Relaxed structures from a DFT study of these cases:
- the reaction Ga(dmae)* + F* + Hdmae(g) → Ga(dmae)2* + HF(g) (dmae = 2-dimethylaminoethoxide) at a top Ga atom (originally bonded to 3 F and 2 O) on fluorinated β-Ga2O3(010), with 11.6 F per nm²
- the reaction Ga(dmae)2* + F* → Ga vacancy + GaF(dmae)2(g) (dmae = 2-dimethylaminoethoxide) at a top Ga atom (originally bonded to 3 F and 2 O) on fluorinated β-Ga2O3(010), with 11.6 F per nm²
- the reaction Ga* + 3 F* → Ga vacancy + GaF3(g) at a top Ga atom (originally bonded to 3 F and 2 O) on fluorinated β-Ga2O3(010), with 11.6 F per nm²
- the reaction Ga* + 3 F* + 2 Hdmae(g) → Ga vacancy + GaF(dmae)2(g) + 2 HF(g) (dmae = 2-dimethylaminoethoxide) at a top Ga atom (originally bonded to 3 F and 2 O) on fluorinated β-Ga2O3(010), with 11.6 F per nm²
- the vacancy left by removing a top Ga atom (originally bonded to 3 F and 2 O) and 3 F on fluorinated β-Ga2O3(010), with 11.6 F per nm²
- a top Ga atom (originally bonded to 3 F and 2 O) carrying 1 dmae (the surface has 1 F fewer; dmae = 2-dimethylaminoethoxide) on fluorinated β-Ga2O3(010), with 11.6 F per nm²
- a top Ga atom (originally bonded to 3 F and 2 O) carrying 2 dmae (the surface has 2 F fewer; dmae = 2-dimethylaminoethoxide) on fluorinated β-Ga2O3(010), with 11.6 F per nm²

They can include metastable forms and reference structures, such as a clean host or a free molecule. Learned potentials proposed many of the starting structures, and made any amorphous part.

A slab (C8F30Ga48H20N2O58), relaxed in r2SCAN+rVV10 with the first 48 atoms held:
166
Lattice="11.595 0 0 -2.9132 11.8541 0 0 0 30" pbc="T T F"
F 0.421 1.846 6.002
F 6.207 1.847 6.006
F 2.45 10.017 6.001
F 8.243 10.016 6
F 1.438 5.93 6.186
F 7.235 5.929 6.186
F 4.337 5.929 6.371
F 10.134 5.93 6.371
Ga 0.072 5.023 7.224
Ga 5.868 5.022 7.224
Ga 2.802 6.839 7.224
Ga 8.6 6.838 7.224
F 1.545 0.019 7.572
F 7.342 0.02 7.572
Ga 1.18 1.976 7.566
Ga 6.975 1.976 7.567
O 1.456 3.825 7.609
F 4.438 3.794 7.647
O 7.253 3.825 7.608
F 10.237 3.793 7.646
O 1.418 8.035 7.608
O 7.216 8.034 7.609
F -1.565 8.067 7.646
F 4.232 8.066 7.645
Ga 1.692 9.885 7.566
Ga 7.489 9.884 7.566
F 1.327 11.842 7.574
F 7.126 11.844 7.573
O 0.003 5.939 8.832
O 2.871 5.923 8.832
O 5.801 5.938 8.832
O 8.669 5.922 8.832
O 2.711 2.022 8.922
O 8.508 2.022 8.923
Ga 2.882 4.02 8.894
Ga 8.68 4.019 8.893
Ga -0.009 7.841 8.893
Ga 5.79 7.84 8.894
O 0.161 9.838 8.921
O 5.959 9.839 8.92
Ga 4.268 1.071 9.055
Ga 10.066 1.071 9.054
O 0.104 1.823 9.086
O 5.9 1.823 9.087
O 2.77 10.037 9.085
O 8.567 10.038 9.085
Ga -1.396 10.79 9.053
Ga 4.402 10.79 9.053
Ga -0.043 4.841 10.313
Ga 5.752 4.844 10.314
Ga 2.91 7.02 10.314
Ga 8.708 7.02 10.312
O 4.152 3.958 10.375
O 9.948 3.958 10.376
O -1.278 7.892 10.386
O 4.517 7.896 10.385
O 1.533 3.844 10.463
O 7.326 3.847 10.464
O 1.338 8.017 10.463
O 7.134 8.018 10.464
O 4.259 0.063 10.589
O 10.057 0.056 10.575
Ga 1.349 1.841 10.561
Ga 7.139 1.842 10.564
Ga 1.539 10.01 10.564
Ga 7.337 10.004 10.563
O -1.396 11.784 10.607
O 4.405 11.786 10.606
O 2.836 5.995 11.849
Ga 2.956 4.07 11.882
Ga 8.749 4.074 11.883
O 0.067 5.859 11.854
O 5.862 5.871 11.85
O 8.629 6 11.851
Ga -0.088 7.777 11.891
Ga 5.702 7.786 11.893
O 2.778 2.071 11.987
O 8.571 2.081 11.985
O 0.081 9.776 11.992
O 5.875 9.778 11.993
Ga 4.354 1.084 12.134
Ga 10.152 1.104 12.091
O 5.969 1.942 12.079
O 0.178 1.951 12.075
O 2.702 9.919 12.086
O 8.5 9.907 12.086
Ga -1.491 10.792 12.188
Ga 4.308 10.803 12.191
O 4.181 4.138 13.354
O 9.973 4.132 13.362
Ga 0.037 4.813 13.365
Ga 5.833 4.83 13.362
Ga 2.906 6.984 13.386
Ga 8.697 7.008 13.376
O 1.613 3.914 13.501
O 7.403 3.926 13.496
O -1.252 7.705 13.457
O 4.541 7.713 13.463
O 1.34 7.925 13.45
O 7.128 7.941 13.465
Ga 1.4 9.984 13.544
Ga 7.19 9.997 13.542
O 4.302 0.022 13.64
O 10.084 0.035 13.579
Ga 1.434 1.869 13.58
Ga 7.203 1.874 13.59
O -1.472 11.821 13.723
O 4.33 11.826 13.727
F -0.163 2.283 14.717
F 5.619 2.28 14.709
O 2.846 2.127 14.849
O -0.022 9.697 14.828
F 2.879 9.729 14.803
O 5.778 9.721 14.847
F 8.663 9.751 14.81
O 8.605 2.155 14.872
Ga 3.109 3.966 14.865
Ga 8.879 3.999 14.864
F -0.003 5.84 14.885
F 5.793 5.849 14.882
F 2.767 5.94 14.896
F 8.546 5.967 14.887
Ga 0.032 7.83 14.854
Ga 5.812 7.848 14.866
Ga 10.022 0.996 15.151
Ga 4.238 0.934 15.255
Ga -1.415 10.858 15.394
Ga 4.373 10.858 15.409
F 11.516 0.243 15.997
O 5.847 0.255 16.12
F 8.811 0.037 16.265
O 2.901 0.021 16.364
F 3.731 4.106 16.507
F 9.501 4.161 16.5
F 0.693 7.642 16.497
F 6.396 7.639 16.53
H 8.613 8.346 16.791
H 2.627 8.567 16.773
H -1.214 8.032 16.95
H 4.283 7.926 17.021
C -2.074 8.56 17.35
C 3.52 8.612 17.385
N -1.828 10.022 17.361
N 4.064 9.993 17.419
C 6.078 0.407 17.516
H 7.726 10.48 17.461
H 7.069 0.849 17.669
H 6.04 9.364 17.702
H 0.183 9.652 17.747
C -0.185 11.774 17.767
H 2.087 10.47 17.866
H 5.35 1.086 17.966
H 1.967 0.637 18.092
C -0.585 10.346 18.095
C 8.611 10.616 18.07
C 3.073 10.87 18.095
C 5.305 9.97 18.222
H -2.84 11.678 18.236
H 3.646 0.168 18.296
H 9.389 8.207 18.378
H 3.266 8.301 18.405
H 5.674 10.982 18.362
H 8.491 10.1 19.029
H 5.089 9.515 19.195
H -0.735 10.207 19.173
H 3.227 10.839 19.179

A slab (C8F30Ga48H20N2O58), relaxed in r2SCAN+rVV10 with the first 48 atoms held:
166
Lattice="11.595 0 0 -2.9132 11.8541 0 0 0 30" pbc="T T F"
F 0.421 1.846 6.002
F 6.207 1.847 6.006
F 2.45 10.017 6.001
F 8.243 10.016 6
F 1.438 5.93 6.186
F 7.235 5.929 6.186
F 4.337 5.929 6.371
F 10.134 5.93 6.371
Ga 0.072 5.023 7.224
Ga 5.868 5.022 7.224
Ga 2.802 6.839 7.224
Ga 8.6 6.838 7.224
F 1.545 0.019 7.572
F 7.342 0.02 7.572
Ga 1.18 1.976 7.566
Ga 6.975 1.976 7.567
O 1.456 3.825 7.609
F 4.438 3.794 7.647
O 7.253 3.825 7.608
F 10.237 3.793 7.646
O 1.418 8.035 7.608
O 7.216 8.034 7.609
F -1.565 8.067 7.646
F 4.232 8.066 7.645
Ga 1.692 9.885 7.566
Ga 7.489 9.884 7.566
F 1.327 11.842 7.574
F 7.126 11.844 7.573
O 0.003 5.939 8.832
O 2.871 5.923 8.832
O 5.801 5.938 8.832
O 8.669 5.922 8.832
O 2.711 2.022 8.922
O 8.508 2.022 8.923
Ga 2.882 4.02 8.894
Ga 8.68 4.019 8.893
Ga -0.009 7.841 8.893
Ga 5.79 7.84 8.894
O 0.161 9.838 8.921
O 5.959 9.839 8.92
Ga 4.268 1.071 9.055
Ga 10.066 1.071 9.054
O 0.104 1.823 9.086
O 5.9 1.823 9.087
O 2.77 10.037 9.085
O 8.567 10.038 9.085
Ga -1.396 10.79 9.053
Ga 4.402 10.79 9.053
Ga -0.032 4.837 10.309
Ga 5.755 4.85 10.321
Ga 2.908 7.016 10.313
Ga 8.71 7.018 10.314
O 4.152 3.966 10.386
O 9.953 3.965 10.377
O -1.285 7.905 10.362
O 4.513 7.896 10.37
O 1.536 3.832 10.473
O 7.331 3.854 10.463
O 1.335 8.021 10.462
O 7.138 8.018 10.471
O 4.268 0.069 10.601
O 10.057 0.061 10.581
Ga 1.353 1.835 10.57
Ga 7.132 1.857 10.551
Ga 1.528 10.018 10.565
Ga 7.342 10.008 10.571
O -1.394 11.776 10.617
O 4.408 11.803 10.582
O 0.046 5.871 11.84
O 2.809 5.982 11.842
Ga 2.977 4.058 11.907
Ga 8.762 4.091 11.881
O 5.852 5.879 11.858
O 8.598 6.002 11.856
Ga -0.103 7.794 11.865
Ga 5.692 7.798 11.883
O 2.794 2.061 11.997
O 8.586 2.097 11.974
O 0.087 9.794 12.015
O 5.886 9.777 11.978
Ga 10.158 1.088 12.112
O 0.198 1.908 12.101
O 5.953 1.974 12.057
O 2.701 9.903 12.076
O 8.499 9.915 12.103
Ga 4.313 10.771 12.117
Ga 4.366 1.058 12.179
Ga -1.489 10.795 12.211
O -1.357 7.768 13.325
O 9.989 4.129 13.376
O 4.175 4.172 13.439
Ga 0.039 4.84 13.353
Ga 5.823 4.874 13.391
Ga 2.828 7.015 13.353
Ga 8.606 7.023 13.382
O 4.463 7.754 13.36
Ga 7.238 1.913 13.513
O 1.593 3.911 13.488
O 7.389 3.935 13.502
O 1.253 7.929 13.469
O 7.056 7.97 13.542
O 7.25 0.014 13.593
O 10.08 0.02 13.601
Ga 1.465 1.83 13.602
Ga 1.434 9.96 13.577
Ga 7.234 9.978 13.583
O 4.344 0.003 13.699
O -1.449 11.78 13.785
F 5.727 2.149 14.729
O 2.927 2.148 14.795
O 8.617 2.145 14.843
F -0.108 2.198 14.766
F 0.14 5.912 14.848
Ga -0.245 7.849 14.806
F 2.998 9.647 14.758
O 5.782 9.774 14.848
Ga 2.971 4.004 14.882
Ga 8.882 3.995 14.868
F 5.874 5.95 14.882
F 8.543 5.936 14.861
F 2.83 6.011 14.876
Ga 5.538 7.926 14.873
O 0.103 9.664 14.947
F 8.746 9.748 14.86
Ga 9.987 0.964 15.188
Ga 4.375 10.96 15.206
Ga 4.308 0.963 15.344
Ga -1.296 10.81 15.466
F 11.292 0.151 16.148
H 6.37 3.736 16.181
F -1.249 7.55 16.231
O 2.918 11.773 16.183
F 8.632 0.026 16.269
O 2.929 0.117 16.386
F 9.427 4.115 16.531
F 4.975 7.749 16.527
F 2.837 4.184 16.628
H 1.558 1.6 16.867
H 5.032 4.535 17.036
H 7.275 1.838 17.059
C 5.86 3.837 17.136
C 2.195 0.866 17.364
H 8.811 8.67 17.418
H 7.909 10.206 17.459
N -1.586 10.389 17.523
C 6.061 0.178 17.58
N 5.358 2.521 17.558
H -0.445 8.613 17.656
C 6.49 1.612 17.781
H 0.496 10.121 17.772
H 6.576 4.239 17.867
C 8.76 9.663 17.858
H 3.914 11.346 17.949
H 2.887 1.406 17.998
C -0.425 9.619 18.055
H 2.216 11.818 18.116
C -1.561 11.728 18.187
H 0.333 0.238 18.277
H 3.736 3.308 18.633
H 6.916 1.755 18.786
C 4.634 2.721 18.819
H 8.674 9.577 18.946
H -0.509 9.58 19.145
H -1.15 11.593 19.191
H 4.365 1.761 19.262
H 5.269 3.254 19.543

A slab (C8F30Ga48H20N2O58), relaxed in r2SCAN+rVV10 with the first 48 atoms held:
166
Lattice="11.595 0 0 -2.9132 11.8541 0 0 0 30" pbc="T T F"
F 0.421 1.846 6.002
F 6.207 1.847 6.006
F 2.45 10.017 6.001
F 8.243 10.016 6
F 1.438 5.93 6.186
F 7.235 5.929 6.186
F 4.337 5.929 6.371
F 10.134 5.93 6.371
Ga 0.072 5.023 7.224
Ga 5.868 5.022 7.224
Ga 2.802 6.839 7.224
Ga 8.6 6.838 7.224
F 1.545 0.019 7.572
F 7.342 0.02 7.572
Ga 1.18 1.976 7.566
Ga 6.975 1.976 7.567
O 1.456 3.825 7.609
F 4.438 3.794 7.647
O 7.253 3.825 7.608
F 10.237 3.793 7.646
O 1.418 8.035 7.608
O 7.216 8.034 7.609
F -1.565 8.067 7.646
F 4.232 8.066 7.645
Ga 1.692 9.885 7.566
Ga 7.489 9.884 7.566
F 1.327 11.842 7.574
F 7.126 11.844 7.573
O 0.003 5.939 8.832
O 2.871 5.923 8.832
O 5.801 5.938 8.832
O 8.669 5.922 8.832
O 2.711 2.022 8.922
O 8.508 2.022 8.923
Ga 2.882 4.02 8.894
Ga 8.68 4.019 8.893
Ga -0.009 7.841 8.893
Ga 5.79 7.84 8.894
O 0.161 9.838 8.921
O 5.959 9.839 8.92
Ga 4.268 1.071 9.055
Ga 10.066 1.071 9.054
O 0.104 1.823 9.086
O 5.9 1.823 9.087
O 2.77 10.037 9.085
O 8.567 10.038 9.085
Ga -1.396 10.79 9.053
Ga 4.402 10.79 9.053
Ga -0.031 4.837 10.309
Ga 5.755 4.85 10.321
Ga 2.908 7.016 10.314
Ga 8.709 7.018 10.314
O 4.152 3.966 10.386
O 9.953 3.965 10.377
O -1.285 7.904 10.362
O 4.513 7.896 10.37
O 1.536 3.832 10.473
O 7.331 3.854 10.463
O 1.335 8.021 10.463
O 7.138 8.018 10.471
O 4.268 0.069 10.601
O 10.057 0.061 10.58
Ga 1.353 1.835 10.57
Ga 7.133 1.857 10.551
Ga 1.528 10.017 10.566
Ga 7.342 10.008 10.571
O -1.394 11.776 10.617
O 4.408 11.802 10.582
O 0.047 5.871 11.84
O 2.81 5.982 11.843
Ga 2.977 4.058 11.907
Ga 8.763 4.091 11.881
O 5.852 5.879 11.859
O 8.597 6.001 11.856
Ga -0.103 7.794 11.866
Ga 5.691 7.798 11.883
O 2.795 2.061 11.998
O 8.586 2.097 11.974
O 0.086 9.793 12.014
O 5.886 9.778 11.978
Ga 10.159 1.088 12.111
O 0.198 1.911 12.101
O 5.954 1.974 12.058
O 2.701 9.903 12.077
O 8.499 9.914 12.102
Ga 4.312 10.771 12.117
Ga 4.366 1.058 12.178
Ga -1.489 10.795 12.211
O -1.358 7.767 13.324
O 9.989 4.132 13.376
O 4.176 4.168 13.438
Ga 0.04 4.84 13.354
Ga 5.824 4.873 13.39
Ga 2.827 7.016 13.353
Ga 8.606 7.022 13.382
O 4.462 7.757 13.361
Ga 7.239 1.914 13.514
O 1.595 3.911 13.489
O 7.39 3.933 13.504
O 1.253 7.931 13.471
O 7.055 7.969 13.542
O 7.252 0.015 13.594
O 10.082 0.02 13.6
Ga 1.466 1.831 13.602
Ga 1.432 9.96 13.578
Ga 7.233 9.977 13.582
O 4.344 0.003 13.698
O -1.449 11.782 13.782
F 5.725 2.147 14.73
O 2.924 2.146 14.801
O 8.62 2.144 14.843
F -0.11 2.205 14.763
F 0.141 5.913 14.847
Ga -0.246 7.851 14.806
F 2.996 9.653 14.761
O 5.782 9.775 14.848
Ga 2.976 4.003 14.884
Ga 8.884 3.994 14.869
F 8.542 5.936 14.862
F 2.831 6.01 14.875
F 5.871 5.95 14.88
Ga 5.538 7.927 14.873
O 0.096 9.667 14.944
F 8.744 9.746 14.859
Ga 9.996 0.965 15.186
Ga 4.379 10.964 15.208
Ga 4.307 0.96 15.343
Ga -1.305 10.815 15.467
F 11.32 0.153 16.131
H 6.378 3.739 16.168
F -1.248 7.547 16.232
O 2.926 11.781 16.187
F 8.65 0.024 16.27
O 2.928 0.11 16.386
F 9.442 4.112 16.528
F 4.982 7.751 16.53
F 2.857 4.187 16.63
H 1.647 1.64 16.962
H 5.059 4.55 17.04
H 7.29 1.844 17.058
C 5.884 3.847 17.131
C 2.241 0.841 17.41
H 8.814 8.657 17.413
H 7.911 10.192 17.456
N -1.585 10.377 17.525
C 6.072 0.189 17.584
N 5.379 2.537 17.565
H -0.436 8.607 17.657
C 6.507 1.621 17.783
H 6.614 4.247 17.849
H 0.498 10.118 17.777
C 8.762 9.648 17.856
H 3.922 11.355 17.953
H 2.972 1.296 18.066
C -0.422 9.612 18.058
H 2.227 11.833 18.121
H 0.328 0.235 18.236
C -1.569 11.712 18.192
H 3.756 3.318 18.641
H 6.94 1.76 18.786
C 4.664 2.748 18.828
H 8.672 9.56 18.943
H -0.507 9.572 19.148
H -1.206 11.571 19.213
H 4.412 1.792 19.29
H 5.297 3.3 19.539

A slab (C8F30Ga48H20N2O58), relaxed in r2SCAN+rVV10 with the first 48 atoms held:
166
Lattice="11.595 0 0 -2.9132 11.8541 0 0 0 30" pbc="T T F"
F 0.421 1.846 6.002
F 6.207 1.847 6.006
F 2.45 10.017 6.001
F 8.243 10.016 6
F 1.438 5.93 6.186
F 7.235 5.929 6.186
F 4.337 5.929 6.371
F 10.134 5.93 6.371
Ga 0.072 5.023 7.224
Ga 5.868 5.022 7.224
Ga 2.802 6.839 7.224
Ga 8.6 6.838 7.224
F 1.545 0.019 7.572
F 7.342 0.02 7.572
Ga 1.18 1.976 7.566
Ga 6.975 1.976 7.567
O 1.456 3.825 7.609
F 4.438 3.794 7.647
O 7.253 3.825 7.608
F 10.237 3.793 7.646
O 1.418 8.035 7.608
O 7.216 8.034 7.609
F -1.565 8.067 7.646
F 4.232 8.066 7.645
Ga 1.692 9.885 7.566
Ga 7.489 9.884 7.566
F 1.327 11.842 7.574
F 7.126 11.844 7.573
O 0.003 5.939 8.832
O 2.871 5.923 8.832
O 5.801 5.938 8.832
O 8.669 5.922 8.832
O 2.711 2.022 8.922
O 8.508 2.022 8.923
Ga 2.882 4.02 8.894
Ga 8.68 4.019 8.893
Ga -0.009 7.841 8.893
Ga 5.79 7.84 8.894
O 0.161 9.838 8.921
O 5.959 9.839 8.92
Ga 4.268 1.071 9.055
Ga 10.066 1.071 9.054
O 0.104 1.823 9.086
O 5.9 1.823 9.087
O 2.77 10.037 9.085
O 8.567 10.038 9.085
Ga -1.396 10.79 9.053
Ga 4.402 10.79 9.053
Ga -0.037 4.84 10.303
Ga 5.745 4.855 10.334
Ga 2.916 7.014 10.317
Ga 8.723 7.02 10.312
O 4.146 3.965 10.393
O 9.946 3.969 10.374
O -1.278 7.916 10.377
O 4.526 7.886 10.386
Ga 1.36 1.846 10.538
O 7.319 3.845 10.475
O 1.534 3.852 10.454
O 1.351 8.03 10.476
O 7.14 7.998 10.464
O 10.056 0.039 10.566
O 4.262 0.071 10.59
Ga 7.13 1.844 10.566
Ga 1.541 10.018 10.579
Ga 7.349 9.987 10.573
O -1.4 11.783 10.607
O 4.412 11.787 10.6
O 0.042 5.904 11.815
O 8.594 5.996 11.846
Ga 2.954 4.072 11.925
Ga 8.747 4.08 11.872
O 5.831 5.838 11.905
O 2.837 5.999 11.861
Ga -0.091 7.821 11.889
Ga 5.721 7.767 11.897
O 0.143 1.969 12.021
O 2.767 2.071 11.966
O 8.588 2.083 11.973
O 0.106 9.8 12.019
O 5.921 9.751 11.991
Ga 4.353 1.089 12.133
Ga 10.15 1.065 12.085
O 5.986 1.931 12.113
O 8.538 9.868 12.085
O 2.693 9.973 12.11
Ga 4.351 10.748 12.148
Ga -1.471 10.79 12.194
Ga 0.015 4.848 13.308
O 1.589 3.972 13.43
O 4.154 4.004 13.442
O 9.937 4.202 13.364
Ga 5.772 4.783 13.421
Ga 2.853 7.034 13.364
Ga 8.655 6.978 13.387
O -1.31 7.744 13.414
O 4.482 7.789 13.38
Ga 1.371 1.895 13.487
O 7.098 7.922 13.528
O 1.309 7.977 13.515
Ga 7.299 1.824 13.554
O 7.353 3.874 13.566
Ga 7.308 9.943 13.585
Ga 1.467 10.092 13.63
O 7.268 11.852 13.571
O 4.302 0.155 13.707
O -1.44 11.845 13.701
O 4.493 11.781 13.655
F -0.205 2.35 14.634
O 8.7 2.117 14.821
F 0.137 5.896 14.797
Ga -0.112 7.919 14.829
F 2.987 9.806 14.796
O 2.551 2.156 14.875
Ga 8.853 3.968 14.868
F 5.869 5.901 14.886
F 2.935 5.953 14.863
F 8.576 5.963 14.914
Ga 5.598 7.866 14.87
O 5.93 9.692 14.907
O 0.05 9.775 14.889
F 8.803 9.804 14.866
F 6.022 1.645 15.004
Ga 2.968 3.979 15.012
Ga 10.126 0.989 15.131
Ga 4.175 1.334 15.231
Ga 4.616 10.915 15.314
Ga -1.269 11.03 15.439
F 0.088 0.352 15.978
O 4.51 3.262 15.996
F 6.163 11.842 16.273
O 3.262 0.177 16.384
F 9.411 4.139 16.53
F 4.926 7.673 16.493
H 0.121 4.607 16.608
F -0.228 7.544 16.557
H 0.635 2.909 16.745
F 3.663 11.377 16.719
H 1.642 6.351 16.945
N 2.183 4.315 16.983
C 0.766 3.915 17.138
H -1.964 8.46 17.157
H 3.353 6.071 17.313
H 8.23 9.551 17.335
C 4.463 3.49 17.389
H 0.247 9.361 17.37
C 2.34 5.709 17.473
N -1.499 10.499 17.496
H 2.653 2.393 17.637
H 4.903 4.47 17.608
H 1.812 11.143 17.562
C 0.767 11.446 17.618
C 9.23 9.312 17.694
C 3.014 3.408 17.818
H 5.056 2.736 17.919
C -0.1 10.231 17.915
H 1.341 0.675 18.123
H 0.495 3.936 18.199
H 8.481 11.671 18.188
H 3.576 0.345 18.41
C -2.046 11.58 18.355
H 2.098 5.732 18.541
H 9.189 9.071 18.761
H 2.87 3.657 18.875
H -0.074 10.005 18.987
H -1.859 11.316 19.401

A molecule (C8FGaH20N2O2), relaxed in r2SCAN+rVV10:
34
C8FGaH20N2O2
Ga -0.096 -0.066 -0.238
F -0.752 -0.517 -1.857
O 1.663 -0.548 0.04
C 1.865 -1.875 0.425
C 0.615 -2.721 0.172
N -0.57 -1.965 0.618
C -1.815 -2.531 0.086
C -0.637 -1.871 2.083
H 2.694 -2.318 -0.143
H 2.148 -1.934 1.489
H 0.671 -3.696 0.674
H 0.496 -2.88 -0.902
H -1.979 -3.543 0.477
H -1.76 -2.551 -0.999
H -2.645 -1.891 0.383
H -1.493 -1.259 2.354
H -0.729 -2.87 2.527
H 0.261 -1.39 2.464
O -1.296 0.798 0.866
C -1.431 2.17 0.643
C -0.833 2.572 -0.707
N 0.466 1.893 -0.875
C 1.492 2.454 0.015
C 0.926 1.927 -2.267
H -2.491 2.457 0.642
H -0.951 2.745 1.451
H -1.478 2.211 -1.511
H -0.723 3.661 -0.799
H 1.168 2.372 1.051
H 2.407 1.88 -0.102
H 1.672 3.509 -0.225
H 0.174 1.464 -2.901
H 1.111 2.959 -2.59
H 1.849 1.354 -2.344
